Relaxed point defects in Ba3Al5 (P63/mmc)

Each is one defect in a periodic cell, named by the atoms that it adds and removes. Nearby atoms may have rearranged, and its site needn't be the most stable one. Unless it was free, the lattice is the bulk crystal's, which may come from another functional.

One interstitial H atom (Al10Ba6H), relaxed in r2SCAN with the lattice free:
17
Lattice="3.0286 5.2321 0.0108 3.0587 -5.2496 0.0266 -0.0912 0.0226 -14.7505" pbc="T T T"
Ba -0.038 0.095 -14.596
Al 3.012 -1.666 -12.981
Ba 3.002 1.824 -12.87
Al 3.022 -3.536 -11.014
Al 4.637 -0.752 -11.005
Al 1.354 -0.722 -11.031
Ba 2.977 1.83 -9.182
Al 2.96 -1.648 -9.045
Ba 0.013 0.018 -7.346
H 2.123 2.597 -6.914
Al 3.071 1.843 -5.598
Ba 3.149 -1.694 -5.468
Al 1.464 0.883 -3.665
Al 4.775 0.862 -3.598
Al 3.103 3.698 -3.649
Ba 3.101 -1.669 -1.808
Al 3.108 1.811 -1.696
